Relaxed structures: Sc2Hg3Sb4

In Sc2Hg3Sb4 at 1 GPa, every Hg atom was replaced by Zn or Cd. Each began in the structure of Sc2Hg3Sb4, and the atoms and the lattice relaxed at 1 GPa within its symmetry.

Sc2Hg3Sb4 (P-43m), at 1 GPa, relaxed in PBEsol (VASP):
{"group": "P-43m", "cell": {"a": 6.497}, "sites": [["Hg", "3d", 0, 0, 0.5], ["Sb", "4e", 0.2517, 0.2517, 0.2517], ["Sc", "1a", 0, 0, 0], ["Sc", "1b", 0.5, 0.5, 0.5]]}

Sc2Zn3Sb4 (P-43m), at 1 GPa, relaxed in PBEsol (VASP):
{"group": "P-43m", "cell": {"a": 6.301}, "sites": [["Sb", "4e", 0.2486, 0.2486, 0.2486], ["Sc", "1a", 0, 0, 0], ["Sc", "1b", 0.5, 0.5, 0.5], ["Zn", "3d", 0, 0, 0.5]]}

Sc2Cd3Sb4 (P-43m), at 1 GPa, relaxed in PBEsol (VASP) (doubtful):
{"group": "P-43m", "cell": {"a": 6.5}, "sites": [["Cd", "3d", 0, 0, 0.5], ["Sb", "4e", 0.251, 0.251, 0.251], ["Sc", "1a", 0, 0, 0], ["Sc", "1b", 0.5, 0.5, 0.5]]}
